Relaxed structures: amorphous Hf84Zr11Al5 oxide

A learned potential made each cell by melting and quenching, and DFT then relaxed it at 0 K.

A cell of the glass, with its volume free (Al2Hf28O67Zr4), relaxed in r2SCAN+rVV10:
101
Lattice="10.6347 0 0 0 10.6347 0 0 0 10.6347" pbc="T T T"
Zr 1.086 6.854 0.094
Hf 7.396 5.022 0.398
Hf 4.775 3.128 0.486
O 6.652 0.32 0.781
O 8.847 2.306 0.793
Hf 7.669 8.83 0.8
O 9.339 10.105 0.85
Hf 4.831 6.728 1.079
O 2.95 7.446 1.146
Al 4.924 10.458 1.244
O 1.117 5.044 1.254
O 5.714 8.635 1.433
Hf 10.376 3.517 1.594
O 6.513 3.554 1.552
O 8.998 5.064 1.663
O 4.479 1.508 1.766
O 4.236 4.812 1.899
O 0.727 8.389 2.049
O 8.697 7.772 2.1
O 6.501 6.013 2.214
Hf 7.94 1.221 2.255
O 1.431 2.636 2.47
O 3.96 9.818 2.598
Hf 2.461 4.436 2.775
O 7.544 9.88 2.862
Hf 2.486 8.361 2.997
Zr 9.805 9.244 3.001
O 9.74 0.69 3.146
Hf 8.293 6.182 3.274
O 1.946 6.252 3.444
O 4.381 7.439 3.439
O 1.782 0.034 3.475
O 9.775 3.159 3.543
Hf 5.769 4.062 3.544
Hf 3.597 1.025 3.613
O 7.143 2.366 3.644
O 3.89 3.082 3.711
Hf 5.833 8.834 3.662
Hf 0.637 1.681 4.144
O 9.908 7 4.238
O 5.315 0.261 4.373
O 7.468 4.753 4.444
O 7.296 7.577 4.494
O 1.614 3.981 4.658
O 4.567 5.269 4.81
O 9.428 9.469 5.049
O 2.127 8.134 5.057
Hf 8.46 3.081 5.18
Hf 0.884 5.864 5.161
O 2.529 1.722 5.389
O 5.105 8.768 5.558
O 5.462 3.059 5.676
Hf 4.046 7.016 5.738
O 7.651 1.115 5.844
O 9.841 4.809 5.809
O 10.133 1.954 5.908
Hf 3.454 3.763 5.863
Zr 8.835 7.782 5.977
O 0.697 10.565 6.013
Hf 6.004 10.538 6.241
O 2.568 5.639 6.332
Hf 9.234 0.174 6.717
O 0.146 7.032 6.716
Hf 1.317 8.79 6.802
O 7.534 9.252 6.798
O 7.93 3.742 7.076
Hf 1.393 1.421 7.239
O 5.299 6.688 7.399
O 3.055 7.99 7.433
O 5.356 1.229 7.571
O 2.434 3.084 7.602
Hf 6.081 3.13 7.571
O 8.134 6.697 7.627
O 9.943 9.078 7.696
O 4.563 4.342 7.806
Hf 9.491 5.128 7.795
O 2.438 10.47 7.87
O 10.583 3.342 8.058
O 5.41 9.504 8.123
O 8.04 1.141 8.435
Hf 6.633 7.815 8.475
O 10.521 0.756 8.585
Al 4.375 5.843 8.808
Hf 3.479 9.123 9.045
O 0.261 5.611 9.235
Zr 6.293 0.427 9.311
Hf 1.673 4.047 9.259
Hf 9.377 2.386 9.4
O 8.447 4.272 9.493
O 2.728 5.82 9.525
O 7.676 9.377 9.473
O 5.976 2.487 9.642
O 4.731 7.528 9.701
O 1.498 8.764 9.685
Hf 10.198 9.462 9.699
O 4.368 10.49 10.24
O 5.369 5.13 10.274
O 0.425 2.867 10.442
O 2.995 3.201 10.446
O 7.16 7.002 10.407
O 9.884 7.69 10.383

A cell of the glass, with its volume free (Al2Hf28O67Zr4), relaxed in r2SCAN+rVV10:
101
Lattice="10.8291 0 0 0 10.8291 0 0 0 10.8291" pbc="T T T"
O 1.812 0.523 0.142
Hf 6.042 3.462 0.2
Hf 8.431 6.437 0.182
Al 6.518 9.355 0.173
O 3.987 2.542 0.324
O 2.194 5.026 0.283
O 9.322 1.921 0.662
O 7.659 4.604 0.77
Zr 0.996 6.627 0.773
O 4.7 9.511 0.864
O 6.396 1.515 0.979
O 1.471 8.698 0.959
Hf 4.594 0.762 1.102
O 10.102 10.383 1.171
Zr 9.624 3.761 1.534
Hf 3.722 5.249 1.668
Hf 8.288 0.442 1.777
O 6.913 9.738 1.89
O 10.616 5.614 2.043
O 5.453 4.224 2.068
O 5.046 6.858 2.062
Al 0.42 9.469 2.116
O 8.271 6.876 2.196
O 2.371 6.681 2.341
Hf 6.623 5.754 2.725
O 0.003 3.02 2.939
Hf 5.319 8.792 2.901
O 4.168 0.383 2.951
O 2.863 4.165 3.067
O 8.479 4.527 3.113
O 7.849 1.863 3.262
O 0.112 8.111 3.3
O 0.999 10.537 3.361
O 8.985 10.447 3.647
O 3.495 8.839 3.658
Hf 9.727 6.243 3.812
Hf 1.35 3.704 4.131
O 6.324 7.387 4.095
Hf 2.186 7.296 4.249
Hf 2.735 10.721 4.271
O 6.208 4.834 4.467
O 0.801 5.724 4.529
O 6.227 9.888 4.512
O 2.489 1.971 4.638
Hf 7.728 3.485 4.719
Hf 7.537 0.55 4.886
Zr 10.327 9.491 4.935
O 9.062 7.771 5
O 3.615 6.382 5.257
O 6.271 2.05 5.356
O 9.073 4.996 5.404
O 1.71 9.012 5.383
Hf 7.196 8.379 5.6
O 8.857 2.033 5.789
O 0.303 0.335 5.953
Hf 5.174 5.53 6.064
O 8.405 10.054 6.221
O 3.321 0.139 6.293
O 0.979 3.249 6.258
O 4.302 3.742 6.483
Hf 2.792 2.319 6.578
O 6.981 4.085 6.71
O 7.011 6.626 6.697
Hf 10.384 1.925 7.005
O 5.783 8.817 7.028
O 10.738 8.788 6.978
Hf 1.506 10.015 7.271
Hf 5.893 2.559 7.375
Hf 8.544 5.184 7.366
O 6.512 0.614 7.561
O 10.285 6.061 7.819
Hf 4.693 10.416 7.939
O 1.569 1.213 7.992
O 9.675 3.572 8.044
O 4.803 6.242 8.035
O 4.132 1.749 8.082
O 3.117 9.179 8.266
O 8.426 8.409 8.43
Hf 7.968 10.368 8.473
O 9.662 0.684 8.562
O 2.454 3.917 8.641
Hf 6.405 7.452 8.608
Hf 10.471 7.852 8.706
Zr 0.412 4.499 9.05
O 7.727 5.914 9.099
O 6.512 3.007 9.182
O 1.269 6.509 9.339
O 6.005 9.466 9.278
O 0.807 9.573 9.273
Hf 3.347 5.771 9.385
Hf 2.662 2.013 9.726
O 3.961 0.199 9.88
O 0.664 2.598 10.034
Hf 10.672 0.726 10.418
O 3.44 7.465 10.385
Hf 2.767 9.336 10.353
O 4.747 4.993 10.547
O 7.94 10.479 10.493
O 10.082 4.918 10.611
O 6.834 7.634 10.697
O 10.044 7.577 10.71
